Relaxed structures: amorphous SiO2/HfO2 with an oxide layer of 75% Ge and 25% W

Each slab has the added oxide between SiO2 below and HfO2 above. Learned potentials melted, quenched and relaxed it. DFT then relaxed only its middle, for up to 12 steps.

A slab (Ge6Hf24O114Si24W2), relaxed in r2SCAN:
170
Lattice="10.5 0 0 0 10.5 0 0 0 30" pbc="T T F"
O 3.506 0.895 5.423
O 6.03 0.002 5.55
O 0.724 1.404 5.573
O 8.492 1.073 5.651
O 3.828 8.836 5.862
Si 4.524 10.298 6.086
Si 2.151 1.126 6.306
Si 9.848 1.529 6.431
O 1.508 7.546 6.423
Si 7.138 0.727 6.496
O 4.62 3.964 6.535
O 7.426 4.479 6.479
O 1.972 4.996 6.632
O 9.909 5.659 6.714
O 9.697 3.078 6.837
Si 2.565 8.672 6.906
O 1.912 10.171 7.028
O 6.497 2.115 7.067
Si 6.124 3.7 7.138
Si 0.924 6.165 7.098
O 2.488 2.455 7.202
Si 3.104 3.962 7.202
Si 8.919 4.444 7.185
O 4.598 0.019 7.724
O 9.974 0.565 7.744
O 7.571 10.186 7.679
O 3.237 8.404 8.381
Si 8.942 10.105 8.562
O 6.092 4.233 8.682
O 3.309 4.565 8.668
O 0.801 6.593 8.667
O 8.658 4.427 8.804
O 9.435 8.549 8.796
Si 4.135 9.627 9.009
Si 10.364 7.494 9.619
Si 7.319 4.138 9.714
O 3.128 0.133 9.849
O 5.351 9.081 9.939
O 8.906 0.174 10.068
O 7.133 2.604 10.225
Si 3.131 4.261 10.254
O 9.299 6.647 10.448
O 2.721 2.701 10.47
O 0.685 1.19 10.734
O 1.017 7.937 10.683
Si 2.322 1.175 10.801
O 2.011 5.307 10.813
O 7.268 5.204 10.937
O 4.555 4.455 11.021
Si 9.723 0.808 11.313
Si 6.132 9.125 11.389
O 6.732 0.142 11.519
Si 8.125 6.465 11.525
Si 1.818 6.763 11.516
Si 7.065 1.745 11.602
O 7.219 7.869 11.555
O 3.298 7.304 11.843
O 8.669 1.851 12.013
O 2.723 0.686 12.309
O 5.903 2.408 12.541
Ge 4.915 3.893 12.634
O 5.066 9.024 12.596
O 10.025 10.304 12.564
O 8.91 5.939 12.878
O 0.963 6.601 12.875
Si 3.826 8.133 13.124
O 3.327 3.955 13.359
O 5.907 5.003 13.528
O 2.56 9.048 13.648
Si 10.343 5.749 13.666
O 0.519 4.277 13.935
W 2.133 0.333 14.076
O 1.726 2.069 14.081
Ge 9.459 10.314 14.226
O 4.235 7.257 14.37
O 9.46 8.626 14.556
O 8.061 0.73 14.692
W 2.145 3.836 14.905
O 0.56 0.053 15.01
Si 6.385 4.833 15.066
O 7.086 3.376 15.195
O 10.251 6.27 15.206
O 7.428 6.074 15.298
O 3.403 0.401 15.372
O 2.46 5.486 15.481
O 3.829 2.921 15.57
Ge 10.474 7.885 15.809
Ge 7.283 1.801 15.896
O 5.252 5.128 16.185
Hf 4.028 6.655 16.219
O 5.697 1.212 16.413
Si 4.107 1.566 16.368
O 1.547 3.24 16.515
O 1.482 8.202 16.589
Ge 8.155 6.269 16.84
O 5.303 8.025 16.839
O 9.038 7.839 16.914
O 8.238 1.845 17.308
O 8.854 4.825 17.379
O 3.446 1.48 17.866
O 3.289 6.713 18.217
O 7.3 6.843 18.349
O 0.224 1.848 18.485
Hf 1.915 3.002 18.587
Hf 9.099 3.187 18.552
O 3.879 4.005 18.679
O 0.39 4.311 18.699
O 0.148 7.064 18.702
Hf 1.841 8.242 18.738
Hf 5.532 8.349 18.7
O 3.684 9.331 18.657
O 7.245 9.503 18.68
O 0.126 9.583 18.663
O 6.938 3.924 18.763
Hf 9.013 8.31 19
Ge 5.389 3.298 19.232
O 5.475 1.635 19.76
Hf 3.634 0.329 19.979
Hf 0.195 0.55 20.026
O 8.756 1.667 20.043
Hf 3.586 5.726 20.042
O 5.411 6.81 20.042
Hf 7.231 0.401 20.14
O 2.082 1.64 20.134
Hf 7.232 5.628 20.084
Hf 0.232 5.685 20.127
O 1.993 6.942 20.369
O 8.825 6.898 20.424
O 2.022 4.378 20.524
O 8.936 4.374 20.459
O 1.921 9.651 20.49
O 5.426 9.718 20.552
O 8.939 9.681 20.599
O 5.393 4.378 20.652
O 0.189 0.304 22.214
O 3.684 0.302 22.218
O 7.187 0.303 22.22
O 0.19 5.553 22.21
O 3.675 5.554 22.211
O 7.18 5.553 22.206
O 0.189 3.027 22.413
O 3.687 3.026 22.411
O 7.191 3.028 22.408
O 0.183 8.278 22.406
O 3.682 8.277 22.412
O 7.184 8.277 22.403
Hf 1.937 4.144 22.699
Hf 5.437 4.143 22.692
Hf 8.94 4.142 22.695
Hf 1.933 9.395 22.699
Hf 5.434 9.394 22.702
Hf 8.935 9.395 22.698
Hf 0.189 1.555 23.802
Hf 3.688 1.557 23.802
Hf 7.189 1.56 23.802
Hf 0.183 6.809 23.796
Hf 3.68 6.805 23.796
Hf 7.182 6.807 23.791
O 1.936 0.264 24.174
O 5.437 0.265 24.175
O 8.942 0.264 24.172
O 1.94 2.706 24.229
O 5.441 2.707 24.222
O 8.938 2.707 24.229
O 1.934 5.515 24.172
O 5.43 5.514 24.161
O 8.933 5.516 24.162
O 1.929 7.957 24.226
O 5.435 7.954 24.224
O 8.93 7.957 24.223

A slab (Ge6Hf24O114Si24W2), relaxed in r2SCAN:
170
Lattice="10.5 0 0 0 10.5 0 0 0 30" pbc="T T F"
O 3.889 1.062 5.547
O 4.682 3.587 5.462
O 5.248 6.187 5.54
O 7.399 4.626 5.574
O 4.439 8.883 5.637
O 2.062 2.992 5.899
O 0.279 1.008 5.979
Si 5.783 4.693 5.958
Si 3.622 2.554 6.186
O 9.86 3.636 6.15
O 8.658 9.953 6.235
O 9.553 6.292 6.309
Si 5.192 7.603 6.335
Si 4.602 10.347 6.344
O 6.201 0.14 6.511
Si 0.587 2.57 6.471
Si 8.778 4.847 6.475
O 6.732 8.081 6.612
O 0.325 8.695 6.746
Si 10.162 10.208 6.776
Si 7.301 9.563 7.014
Si 10.303 7.266 7.4
O 5.727 4.439 7.55
O 4.367 7.405 7.705
O 3.867 2.398 7.805
O 4.069 10.345 7.889
O 8.222 4.952 8.021
O 1.017 6.368 8.016
O 0.714 2.523 8.087
O 10.142 0.188 8.331
O 9.318 7.638 8.644
O 7.586 9.566 8.617
Si 6.739 4.906 8.708
Si 4.22 1.172 8.831
Si 10.347 1.604 9.098
Si 4.479 6.776 9.178
O 8.862 2.234 9.285
O 3.241 5.771 9.367
O 5.974 6.169 9.365
Si 1.651 6.049 9.503
Si 8.529 8.709 9.595
O 5.593 1.134 9.754
O 6.969 3.893 9.974
O 1.137 4.658 10.148
O 3.294 1.096 10.196
O 4.25 8.026 10.159
Si 8.23 3.053 10.533
O 9.547 9.508 10.547
O 0.404 1.297 10.56
O 1.292 7.241 10.571
O 7.494 8.11 10.668
Si 4.66 0.928 11.146
O 9.399 3.999 11.133
Si 10.498 10.47 11.406
Si 0.442 4.213 11.525
Si 4.396 8.344 11.727
O 1.372 9.69 11.681
O 7.905 2.105 11.812
O 4.74 9.931 11.831
Si 1.507 8.1 11.948
Si 7.172 7.806 12.208
O 4.959 2.006 12.272
O 1.3 3.059 12.325
O 5.607 7.412 12.278
O 3.023 7.904 12.478
O 8.193 6.613 12.599
O 9.705 0.399 12.749
O 0.431 5.354 12.659
O 0.322 7.878 13.072
Si 8.646 1.565 13.175
Ge 9.79 6.488 13.284
O 7.322 9.047 13.285
O 9.614 2.664 13.947
Ge 0.858 2.74 13.984
O 6.945 4.185 14.045
O 7.423 1.151 14.13
Hf 5.667 2.577 14.061
O 4.058 3.859 14.331
O 1.534 1.115 14.413
O 5.059 0.522 14.628
O 5.105 8.407 14.724
W 6.229 9.686 14.725
O 9.362 5.939 14.869
Ge 7.878 5.042 15.21
O 2.319 6.249 15.209
O 1.468 3.665 15.335
Ge 2.972 4.628 15.397
O 1.542 8.961 15.789
W 1.601 0.276 16.035
O 5.735 2.463 16.073
O 8.512 3.805 16.291
O 7.027 6.192 16.28
O 6.98 9.288 16.384
Ge 1.689 7.296 16.474
O 0.201 0.837 16.902
O 2.986 0.848 16.923
O 3.881 4.678 17.027
Ge 5.134 3.407 17.306
O 0.219 6.872 17.273
Hf 6.923 7.629 17.567
O 2.902 7.448 17.674
Si 8.13 3.658 17.814
O 6.553 4.04 18.177
O 8.697 2.352 18.568
O 4.527 2.636 18.727
O 8.837 4.756 18.808
O 8.974 10.158 18.836
O 1.597 2.325 18.88
O 5.419 7.343 18.892
O 8.357 7.463 18.902
O 4.777 10.227 18.875
O 1.586 10.225 18.969
Hf 10.348 1.064 19.117
O 1.657 5.28 19.081
Hf 3.538 6.213 19.076
Hf 10.264 6.152 19.093
Hf 3.262 1.031 19.226
O 0.066 7.726 20.275
Hf 5.004 8.97 20.287
Hf 8.765 8.976 20.304
Hf 1.652 3.613 20.416
O 3.215 7.672 20.363
Hf 1.626 8.976 20.518
Hf 5.335 3.368 20.589
Hf 8.524 3.485 20.568
O 6.93 2.255 20.712
O 10.312 2.429 20.653
O 3.646 4.907 20.696
O 3.351 2.345 20.82
O 6.874 9.495 20.78
O 10.344 4.97 20.911
O 10.414 10.234 20.943
O 6.841 4.804 20.955
O 3.345 10.184 20.951
O 1.637 3.751 22.583
O 5.135 3.751 22.583
O 8.63 3.753 22.586
O 1.646 9.001 22.579
O 5.147 9.001 22.584
O 8.642 9.003 22.58
O 1.639 1.03 22.773
O 5.14 1.029 22.78
O 8.639 1.033 22.777
O 1.64 6.28 22.777
O 5.142 6.28 22.779
O 8.641 6.28 22.778
Hf 3.39 5.167 23.064
Hf 6.889 5.165 23.067
Hf 10.389 5.167 23.066
Hf 3.389 10.416 23.063
Hf 6.89 10.416 23.066
Hf 10.389 10.418 23.059
Hf 1.636 2.502 24.166
Hf 5.136 2.504 24.169
Hf 8.636 2.503 24.17
Hf 1.643 7.754 24.165
Hf 5.144 7.754 24.17
Hf 8.643 7.754 24.167
O 3.385 3.801 24.541
O 6.88 3.798 24.544
O 10.382 3.798 24.54
O 6.895 9.05 24.542
O 10.392 9.049 24.532
O 3.394 9.052 24.541
O 3.384 1.359 24.589
O 6.888 1.356 24.594
O 10.389 1.355 24.59
O 3.392 6.61 24.589
O 6.894 6.606 24.595
O 10.393 6.608 24.593

A slab (Ge6Hf24O114Si24W2), relaxed in r2SCAN:
170
Lattice="10.5 0 0 0 10.5 0 0 0 30" pbc="T T F"
O 6.337 0.711 5.541
O 6.951 3.549 5.471
O 4.456 2.57 5.842
O 8.089 6.135 5.797
O 9.718 8.455 5.854
Si 6.037 2.273 5.983
O 7.079 8.586 6.023
O 1.895 8.942 6.005
O 0.237 0.528 6.148
Si 7.242 4.876 6.443
Si 8.378 7.651 6.389
Si 0.393 9.435 6.447
O 2.039 2.406 6.478
O 3.613 6.975 6.533
O 4.548 9.423 6.512
Si 6.135 9.835 6.462
O 5.799 5.492 6.837
Si 3.227 8.515 6.86
O 9.952 2.892 6.969
Si 0.662 1.818 7.054
Si 3.451 2.865 7.097
O 3.433 4.455 7.379
Si 4.321 5.8 7.403
O 6.229 2.314 7.58
O 8.01 4.345 7.788
O 8.595 7.397 7.976
O 6.647 10.227 7.96
O 0.296 9.447 8.06
Si 8.977 3.139 8.252
O 2.76 8.645 8.434
O 3.767 2.085 8.515
Si 6.831 1.205 8.581
O 0.946 1.65 8.665
O 8.358 1.677 8.683
O 4.397 6.359 8.9
Si 1.286 8.733 9.122
O 0.512 7.299 9.298
Si 9.365 7.396 9.412
O 9.803 3.443 9.624
O 5.865 1.382 9.889
Si 0.677 2.605 9.912
Si 4.385 2.034 10.021
O 1.766 3.798 9.971
O 8.914 8.771 10.165
O 8.988 6.178 10.427
Si 4.599 6.54 10.519
O 1.339 9.539 10.483
O 4.279 3.554 10.617
O 8.3 0.862 11.034
Si 2.891 4.313 11.014
O 0.728 1.556 11.142
O 5.836 5.667 11.102
O 3.208 5.896 11.069
O 3.557 1.208 11.15
O 4.864 8.023 11.166
O 6.958 3.304 11.574
Si 0.817 0.009 11.655
Si 8.677 9.096 11.745
O 7.081 9.284 12.033
Si 9.138 6.208 12.061
W 8.222 2.106 12.222
Si 6.504 4.74 12.229
O 9.912 10.044 12.302
O 2.275 3.892 12.44
Si 5.571 8.847 12.417
O 9.776 3.058 12.526
O 0.045 5.602 12.626
O 9.07 7.73 12.558
Si 3.411 0.647 12.684
O 7.878 5.437 12.693
O 4.662 10.131 12.835
O 1.967 10.412 12.78
Ge 0.654 4.032 13.053
O 5.583 4.373 13.518
O 7.666 1.336 13.635
O 5.646 7.965 13.8
O 3.33 1.717 13.91
O 0.972 3.398 14.61
O 7.893 3.858 14.899
Ge 6.149 3.699 15.048
Ge 2.224 2.284 15.179
O 5.663 2.064 15.327
Ge 5.129 8.457 15.402
O 3.446 8.628 15.51
O 10.065 5.683 15.628
O 1.037 8.067 15.609
O 1.262 0.916 15.838
O 6.058 9.929 15.956
O 8.617 8.069 16.106
Ge 9.01 4.313 16.156
O 5.517 4.629 16.338
O 3.009 3.211 16.399
O 5.674 7.245 16.547
W 10.209 7.307 16.453
O 9.972 3.021 16.626
Hf 2.191 9.682 16.638
Ge 5.294 1.03 16.681
O 3.667 0.495 16.819
O 8.295 0.698 16.966
Hf 10.192 1.238 17.328
Si 5.271 5.863 17.322
Hf 7.68 9.438 17.299
O 0.102 9.676 17.341
O 8.209 5.029 17.468
O 3.834 5.671 18.046
O 5.725 1.781 18.194
O 10.481 7.292 18.209
Hf 2.607 3.841 18.254
O 1.164 5.089 18.409
O 1.335 2.2 18.529
O 6.092 9.302 18.505
O 2.195 9.182 18.614
O 6.177 5.771 18.692
O 8.57 8.916 19.174
O 9.835 0.644 19.265
Hf 7.9 4.626 19.392
Hf 0.142 9.256 19.404
O 9.23 3.207 19.649
O 3.969 3.687 19.817
Hf 0.408 5.777 20.104
O 9.001 6.025 20.055
O 4.034 0.417 20.248
Hf 5.228 1.982 20.151
Hf 4.843 5.753 20.242
Hf 6.882 9.075 20.221
Hf 0.27 2.149 20.255
O 3.81 7.398 20.375
Hf 3.057 9.249 20.431
O 1.085 7.633 20.639
O 1.301 0.075 20.727
O 6.432 3.879 20.665
O 6.648 0.501 20.773
O 1.192 3.941 20.766
O 6.417 7.226 20.797
O 5.156 2.119 22.374
O 10.407 2.118 22.367
O 5.156 5.618 22.375
O 10.407 5.619 22.369
O 5.157 9.117 22.374
O 10.408 9.118 22.369
O 2.434 2.113 22.569
O 7.682 2.114 22.57
O 2.434 5.614 22.567
O 7.683 5.614 22.569
O 2.436 9.114 22.566
O 7.685 9.113 22.57
Hf 1.322 0.363 22.853
Hf 6.572 0.362 22.858
Hf 1.322 3.863 22.852
Hf 6.571 3.864 22.858
Hf 1.322 7.363 22.852
Hf 6.571 7.364 22.858
Hf 3.907 2.112 23.959
Hf 9.159 2.113 23.953
Hf 3.906 5.613 23.958
Hf 9.158 5.613 23.954
Hf 3.907 9.112 23.957
Hf 9.159 9.112 23.956
O 5.203 0.365 24.33
O 10.454 0.367 24.326
O 5.203 3.865 24.332
O 10.454 3.865 24.324
O 5.202 7.366 24.332
O 10.455 7.366 24.326
O 2.762 0.363 24.38
O 8.014 0.363 24.381
O 2.762 3.864 24.38
O 8.014 3.864 24.38
O 2.761 7.363 24.379
O 8.014 7.362 24.383

A slab (Ge6Hf24O114Si24W2), relaxed in r2SCAN:
170
Lattice="10.5 0 0 0 10.5 0 0 0 30" pbc="T T F"
O 7.549 8.555 5.439
O 9.002 6.321 5.62
O 10.416 8.448 5.575
O 5.518 10.246 5.783
O 6.22 2.295 5.97
Si 8.935 7.883 5.98
O 3.552 1.296 6.08
O 8.865 1.651 6.163
O 2.024 6.709 6.232
O 2.268 9.375 6.192
O 0.997 1.225 6.309
O 8.237 4.099 6.43
O 0.493 4.634 6.378
Si 5.123 1.172 6.46
Si 1.264 8.144 6.479
Si 6.49 9.203 6.517
Si 9.44 5.14 6.648
Si 2.34 0.419 6.714
Si 7.66 2.62 6.682
Si 10.136 1.412 7.133
Si 1.809 5.321 7.099
O 3.163 4.462 7.401
O 5.609 8.139 7.373
O 8.773 8.165 7.588
O 7.305 10.165 7.566
O 9.89 0.076 8.012
O 0.75 8.021 8.028
O 5.156 1.197 8.098
O 9.471 5.821 8.126
O 10.246 2.674 8.162
O 2.434 0.303 8.324
O 7.465 2.416 8.286
Si 8.641 9.618 8.29
O 1.423 5.681 8.652
O 5.323 3.706 8.798
Si 4.047 4.688 8.793
O 4.529 6.225 8.804
Si 0.167 6.698 8.824
Si 5.025 7.752 8.849
Si 6.013 2.256 8.995
O 3.753 8.69 9.265
Si 3.031 10.062 9.623
Si 9.81 2.81 9.749
O 8.269 9.499 9.869
O 6.173 7.932 9.979
O 3.173 4.009 10.101
O 0.496 3.79 10.174
O 8.478 3.585 10.276
O 0.001 7.395 10.32
O 1.693 9.512 10.259
O 6.266 1.71 10.441
O 9.884 1.385 10.543
O 3.941 0.451 10.64
Si 7.13 8.899 10.88
Si 1.843 3.513 10.975
Si 0.905 8.497 11.208
Si 5.316 0.851 11.425
O 1.694 1.926 11.509
Si 7.911 4.079 11.706
O 6.261 4.193 11.691
O 6.186 9.998 11.653
Si 0.33 0.943 11.808
O 8.498 5.541 12.001
O 1.989 7.55 12.006
O 7.903 8.092 12.031
O 0.243 9.78 12.049
O 1.642 4.565 12.191
O 5.068 1.961 12.6
O 4.096 5.508 12.628
Ge 2.382 6.014 12.757
O 8.237 3.063 12.9
W 4.96 3.878 13.012
Si 8.369 6.846 12.952
O 10.237 1.469 13.217
O 9.864 7.18 13.543
Si 8.83 1.921 13.887
O 3.358 3.289 13.857
O 7.771 0.72 14.044
O 7.31 6.625 14.126
O 5.848 4.285 14.422
O 1.91 6.147 14.417
Ge 0.289 6.579 14.916
O 1.129 3.451 15.105
O 9.065 2.541 15.377
O 5.392 9.569 15.393
W 2.821 2.875 15.613
O 9.792 5.332 15.632
Hf 7.299 10.053 15.562
O 4.633 2.207 15.786
Hf 6.521 6.156 15.88
O 4.688 6.955 15.966
O 9.192 9.732 16.014
Ge 10.165 3.672 16.087
O 0.708 7.812 16.061
O 2.169 1.394 16.336
Ge 4.491 8.593 16.544
O 7.347 7.823 16.629
O 7.433 4.651 16.831
O 6.994 0.927 16.939
O 3.034 4.112 16.883
O 2.979 9.335 16.929
Ge 10.186 8.799 17.025
Ge 5.493 1.705 17.199
O 0.186 3.274 17.729
O 5.426 8.844 18.097
O 0.416 9.992 18.142
Hf 2.352 0.279 18.155
O 0.548 5.9 18.206
O 4.42 0.825 18.288
O 5.541 3.085 18.311
O 5.901 6.129 18.366
O 9.381 7.993 18.401
Hf 2.092 4.758 18.597
Hf 7.2 7.81 18.658
Hf 7.13 4.398 18.751
O 3.112 6.439 18.754
O 2.399 2.282 19.149
O 8.469 3.084 19.412
O 8.144 6.077 19.518
Hf 10.301 2.739 19.718
O 7.821 9.492 19.66
Hf 10.078 6.332 19.799
O 2.985 9.822 19.763
Hf 4.603 6.098 19.942
Hf 9.759 9.626 19.947
Hf 4.89 9.793 19.882
Hf 4.298 2.644 19.957
O 3.356 4.426 20.173
O 0.187 0.893 20.356
O 5.824 4.404 20.436
O 0.568 4.504 20.355
O 5.684 7.895 20.428
O 5.573 1.067 20.519
O 0.375 8.031 20.486
O 4.535 2.716 22.098
O 9.787 2.72 22.088
O 4.536 6.213 22.097
O 9.788 6.212 22.087
O 4.54 9.713 22.096
O 9.791 9.712 22.087
O 1.815 2.708 22.289
O 7.062 2.712 22.293
O 1.815 6.208 22.291
O 7.064 6.211 22.293
O 1.817 9.709 22.286
O 7.065 9.711 22.288
Hf 0.705 0.957 22.571
Hf 5.952 0.961 22.581
Hf 0.701 4.458 22.574
Hf 5.95 4.462 22.583
Hf 0.705 7.957 22.572
Hf 5.953 7.962 22.581
Hf 3.285 2.707 23.682
Hf 8.54 2.711 23.675
Hf 3.287 6.207 23.682
Hf 8.541 6.209 23.676
Hf 3.287 9.707 23.679
Hf 8.541 9.71 23.673
O 9.835 0.963 24.041
O 9.833 4.463 24.049
O 9.835 7.96 24.044
O 2.14 0.956 24.103
O 4.583 0.961 24.053
O 7.395 0.96 24.102
O 2.139 4.456 24.104
O 4.58 4.462 24.056
O 7.393 4.461 24.106
O 2.14 7.959 24.103
O 4.582 7.96 24.052
O 7.394 7.962 24.104

A slab (Ge6Hf24O114Si24W2), relaxed in r2SCAN:
170
Lattice="10.5 0 0 0 10.5 0 0 0 30" pbc="T T F"
O 5.884 4.93 5.465
O 6.747 2.186 5.552
O 7.482 9.965 5.618
O 4.007 6.961 5.75
O 6.456 7.503 5.763
O 4.28 2.982 5.914
O 2.395 1.121 6.034
O 2.08 8.963 5.958
Si 5.82 3.424 6.121
O 1.711 3.65 6.118
O 1.597 6.34 6.087
Si 5.43 6.338 6.193
Si 7.099 0.85 6.418
Si 2.645 7.499 6.439
Si 7.484 8.54 6.429
O 9.919 5.189 6.537
O 8.898 7.745 6.476
Si 2.865 2.581 6.554
Si 1.023 4.974 6.729
Si 1.762 10.338 6.788
O 0.201 0.15 7.118
O 5.765 0.5 7.318
O 8.332 1.097 7.438
Si 9.241 6.435 7.366
O 6.34 3.605 7.662
O 5.428 6.012 7.808
O 2.886 7.628 8.044
O 7.07 8.876 7.978
O 7.943 5.783 8.058
Si 9.657 0.679 8.248
O 3.097 2.569 8.154
O 2.472 10.2 8.232
O 1.308 4.886 8.331
Si 6.574 5.019 8.445
O 10.321 6.966 8.488
Si 6.027 9.979 8.568
O 10.076 2.051 9.043
Si 3.154 8.936 8.966
O 4.735 9.194 9.096
O 9.339 9.958 9.272
Si 0.509 5.795 9.43
Si 3.175 2.664 9.739
O 6.657 0.312 9.775
O 6.528 4.982 10.025
O 9.828 4.906 10.116
O 4.061 1.432 10.329
O 1.714 2.65 10.437
O 3.846 4.009 10.373
Si 0.285 1.949 10.511
O 2.609 8.847 10.495
O 1.439 6.228 10.691
O 7.107 2.646 10.91
Si 9.583 9.976 10.87
O 0.406 0.42 11.01
Si 7.043 1.041 11.146
Si 6.823 4.171 11.374
O 9.768 2.659 11.526
O 9.81 8.511 11.501
O 8.366 0.249 11.649
Si 9.626 4.255 11.59
Si 4.337 1.248 11.937
Si 4.008 4.105 12.004
O 8.163 4.68 12.131
Si 2.883 9.092 12.09
O 5.887 0.924 12.255
O 5.553 4.509 12.331
Si 1.481 5.749 12.264
O 0.342 4.647 12.543
O 3.576 10.484 12.457
O 3.826 2.62 12.639
O 2.941 5.144 12.602
O 3.829 7.898 12.642
O 1.534 9.374 12.949
Ge 0.147 8.373 13.058
O 1.002 6.885 13.293
O 6.464 8.939 13.932
Hf 5.037 7.576 14.161
O 9.52 8.832 14.261
O 6.83 6.303 14.587
O 8.012 1.216 14.757
Hf 7.887 9.75 14.93
O 4.307 5.782 15.092
O 8.646 4.045 15.392
O 4.133 8.466 15.575
O 0.066 1.805 15.801
Ge 8.866 2.316 15.797
W 7.677 5.561 15.925
O 9.135 6.772 16.007
O 3.257 3.43 16.207
O 6.137 4.336 16.297
O 1.255 7.628 16.446
W 4.327 4.73 16.557
O 7.134 9.341 16.718
O 2.133 10.257 16.736
O 9.851 9.757 16.764
Ge 0.615 0.552 16.905
Ge 10.139 7.965 16.886
Hf 2.953 8.5 17.098
O 8.26 2.161 17.392
O 3.465 6.202 17.511
O 7.092 6.363 17.455
Ge 6.39 9.387 18.243
O 4.762 8.615 18.36
O 0.858 1.432 18.454
O 4.391 3.97 18.479
O 9.499 4.849 18.645
O 9.695 7.679 18.593
O 1.703 4.558 18.878
O 6.315 0.524 18.956
O 3.532 0.927 18.963
O 2.05 7.734 19.038
Hf 2.738 2.687 19.054
Ge 2.623 6.043 19.142
O 7.092 4.221 19.221
Hf 7.867 2.11 19.285
Hf 8.067 6.082 19.267
O 7.013 8.277 19.512
O 8.892 0.39 19.689
O 4.084 6.05 20.158
Hf 0.095 0.973 20.334
Hf 5.415 4.291 20.28
Hf 0.044 4.446 20.25
Hf 0.342 7.771 20.299
Hf 5.2 7.783 20.336
Hf 4.885 0.943 20.385
O 9.382 2.761 20.452
O 1.4 2.651 20.719
O 3.965 2.82 20.661
O 6.46 2.421 20.809
O 1.47 6.102 20.806
O 6.533 6.128 20.815
O 9.433 6.244 20.773
O 0.968 9.639 20.778
O 4.651 9.561 20.892
O 0.198 0.875 22.475
O 5.449 0.872 22.477
O 0.194 4.362 22.485
O 5.445 4.362 22.479
O 0.196 7.861 22.475
O 5.447 7.862 22.473
O 2.722 0.865 22.666
O 7.972 0.868 22.673
O 2.719 4.361 22.679
O 7.97 4.365 22.682
O 2.718 7.859 22.663
O 7.97 7.867 22.67
Hf 1.603 2.612 22.965
Hf 6.854 2.616 22.967
Hf 1.602 6.109 22.964
Hf 6.854 6.115 22.962
Hf 1.607 9.613 22.952
Hf 6.857 9.617 22.96
Hf 4.188 0.862 24.056
Hf 9.442 0.866 24.06
Hf 4.19 4.36 24.062
Hf 9.438 4.364 24.068
Hf 4.187 7.859 24.052
Hf 9.438 7.865 24.057
O 0.23 2.612 24.439
O 5.478 2.614 24.436
O 0.229 6.117 24.436
O 5.478 6.114 24.428
O 0.23 9.617 24.419
O 5.478 9.613 24.424
O 3.039 2.608 24.491
O 8.291 2.615 24.496
O 3.04 6.115 24.488
O 8.289 6.12 24.49
O 3.04 9.61 24.477
O 8.291 9.616 24.488
